Relaxed crystal structures

Cs2Ag2ZrTe4 (C222), relaxed in r2SCAN:
{"group": "C222", "cell": {"a": 6.622, "b": 15.453, "c": 6.615}, "sites": [["Cs", "4k", 0.25, 0.25, 0.7405], ["Zr", "2a", 0, 0, 0], ["Ag", "2b", 0.5, 0, 0], ["Ag", "2d", 0, 0, 0.5], ["Te", "8l", 0.2405, 0.104, 0.2396]]}

Cs2ZrSCl4 (P4/mmm), relaxed in r2SCAN:
{"group": "P4/mmm", "cell": {"a": 7.51, "c": 4.976}, "sites": [["Cs", "2e", 0, 0.5, 0.5], ["Zr", "1a", 0, 0, 0], ["S", "1b", 0, 0, 0.5], ["Cl", "4j", 0.2376, 0.2376, 0]]}

Rb2ZrSCl4 (P4/mmm), relaxed in r2SCAN:
{"group": "P4/mmm", "cell": {"a": 7.234, "c": 4.936}, "sites": [["Rb", "2e", 0, 0.5, 0.5], ["Zr", "1a", 0, 0, 0], ["S", "1b", 0, 0, 0.5], ["Cl", "4j", 0.2461, 0.2461, 0]]}

Cs2ZrSeCl4 (P4/mmm), relaxed in r2SCAN:
{"group": "P4/mmm", "cell": {"a": 7.502, "c": 5.198}, "sites": [["Cs", "2e", 0, 0.5, 0.5], ["Zr", "1a", 0, 0, 0], ["Se", "1b", 0, 0, 0.5], ["Cl", "4j", 0.2375, 0.2375, 0]]}

Cs2ZrSeCl4 (P4mm), relaxed in r2SCAN:
{"group": "P4mm", "cell": {"a": 7.499, "c": 5.215}, "sites": [["Cs", "2c", 0.5, 0, 0.5], ["Zr", "1a", 0, 0, 0.0184], ["Se", "1a", 0, 0, 0.5023], ["Cl", "4d", 0.2373, 0.2373, -0.0039]]}

Cs2ZrSeCl4 (P4mm), relaxed in PBE0:
{"group": "P4mm", "cell": {"a": 7.568, "c": 5.241}, "sites": [["Cs", "2c", 0.5, 0, 0.5], ["Zr", "1a", 0, 0, 0.0293], ["Se", "1a", 0, 0, 0.5031], ["Cl", "4d", 0.2337, 0.2337, -0.0061]]}

Cs2ZrTeI4 (P4mm), relaxed in r2SCAN:
{"group": "P4mm", "cell": {"a": 8.376, "c": 5.638}, "sites": [["Cs", "2c", 0.5, 0, 0.5], ["Zr", "1a", 0, 0, 0.0421], ["Te", "1a", 0, 0, 0.5162], ["I", "4d", 0.2464, 0.2464, -0.0002]]}

Cs2ZrS2Cl2 (I4/mmm), relaxed in r2SCAN:
{"group": "I4/mmm", "cell": {"a": 5.076, "c": 17.349}, "sites": [["Cs", "4e", 0, 0, 0.3584], ["Zr", "2a", 0, 0, 0], ["S", "4c", 0, 0.5, 0], ["Cl", "4e", 0, 0, 0.1499]]}

Rb2ZrS2Cl2 (I4/mmm), relaxed in r2SCAN:
{"group": "I4/mmm", "cell": {"a": 5.034, "c": 16.435}, "sites": [["Rb", "4e", 0, 0, 0.3619], ["Zr", "2a", 0, 0, 0], ["S", "4c", 0, 0.5, 0], ["Cl", "4e", 0, 0, 0.1581]]}

Cs2ZrSCl4 (P4mm), relaxed in r2SCAN:
{"group": "P4mm", "cell": {"a": 7.502, "c": 4.999}, "sites": [["Cs", "2c", 0.5, 0, 0.5], ["Zr", "1a", 0, 0, 0.0223], ["S", "1a", 0, 0, 0.5021], ["Cl", "4d", 0.2374, 0.2374, -0.0036]]}

Cs2ZrSeCl4 (Cmcm), relaxed in r2SCAN:
{"group": "Cmcm", "cell": {"a": 10.64, "b": 14.782, "c": 7.585}, "sites": [["Cs", "8g", 0.2379, 0.8612, 0.25], ["Zr", "4c", 0, 0.1193, 0.25], ["Se", "4a", 0, 0, 0], ["Cl", "8f", 0, 0.2462, 0.0248], ["Cl", "8g", 0.2363, 0.1228, 0.25]]}

Cs2ZrSeCl4 (Immm), relaxed in r2SCAN:
{"group": "Immm", "cell": {"a": 7.394, "b": 15.845, "c": 10.543}, "sites": [["Cs", "8l", 0, 0.3473, 0.2573], ["Zr", "4g", 0, 0.1158, 0], ["Se", "4e", 0.2515, 0, 0], ["Cl", "8n", 0.2348, 0.2357, 0], ["Cl", "8l", 0, 0.1292, 0.2365]]}
